Relaxed structures from a DFT study of the aqueous cleavage of the Si-O bond of SiH2(OSiH3)-OSiH3 (a cluster model of hydrogen silsesquioxane) by OH⁻; 3 further explicit waters

They can include metastable forms and fragments. Learned potentials proposed many of the starting structures.

The reactants' complex (15 H, 6 O and 3 Si atoms, charge -1, singlet), relaxed in B3LYP-D4 in a continuum of water:
24
pbc="F F F"
Si -0.782 -2.765 0.232
O -1.304 -1.235 -0.133
Si -1.427 -0.154 -1.363
O 0.047 0.483 -1.702
Si 1.547 0.065 -2.276
O 2.159 0.067 1.411
O 0.146 3.113 -0.247
O -1.788 0.308 2.4
O 0.319 1.81 2.015
H 0.533 -2.671 0.909
H -0.651 -3.552 -1.017
H -1.775 -3.386 1.136
H -1.943 -0.85 -2.561
H -2.298 0.943 -0.914
H 1.949 -1.24 -1.702
H 1.486 -0.041 -3.754
H 2.494 1.128 -1.881
H 1.696 -0.779 1.333
H 0.119 2.379 -0.882
H 1.439 0.74 1.667
H -1.777 -0.257 1.61
H -0.976 0.907 2.28
H 0.219 2.647 0.652
H 0.567 2.34 2.785

The products' complex (15 H, 6 O and 3 Si atoms, charge -1, singlet), relaxed in B3LYP-D4 in a continuum of water:
24
pbc="F F F"
Si 0.023 -0.862 3.121
O 0.286 -1.809 1.808
Si -0.227 -2.18 0.273
O 1.499 0.777 -0.949
Si 1.995 1.663 0.344
O -0.41 -0.87 -0.632
O -2.053 1.083 0.215
O -1.493 -0.599 -3.037
O 0.248 1.605 -3.337
H -1.133 -1.378 3.898
H -0.261 0.537 2.717
H 1.236 -0.891 3.971
H 0.814 -3.104 -0.254
H -1.507 -2.931 0.418
H 2.433 0.79 1.465
H 0.919 2.555 0.852
H 3.14 2.494 -0.101
H 0.741 0.09 -0.808
H -1.445 0.351 -0.081
H -1.606 1.469 0.983
H -1.13 -0.761 -2.117
H -2.416 -0.34 -2.898
H -0.417 0.88 -3.331
H 0.763 1.433 -2.519

An intermediate (15 H, 6 O and 3 Si atoms, charge -1, singlet), relaxed in B3LYP-D4 in a continuum of water:
24
pbc="F F F"
Si 0.932 2.132 2.682
O 0.869 1.397 1.231
Si 0.18 -0.213 0.712
O -0.442 -1.793 0.089
Si -1.904 -2.496 0.28
O 0.017 0.703 -2.735
O -1.072 0.592 -0.128
O 0.684 -2.026 -2.41
O 1.757 2.455 -1.192
H 1.543 3.478 2.524
H -0.422 2.305 3.283
H 1.752 1.367 3.664
H -0.088 -0.604 2.126
H 1.469 -0.507 0.04
H -2.527 -2.108 1.576
H -1.753 -3.975 0.256
H -2.848 -2.123 -0.809
H 1.484 2.144 -0.298
H -1.075 1.541 0.066
H -0.531 0.698 -1.92
H 0.275 -2.018 -1.508
H 0.114 -2.606 -2.937
H 1.253 1.883 -1.806
H 0.333 -0.227 -2.784
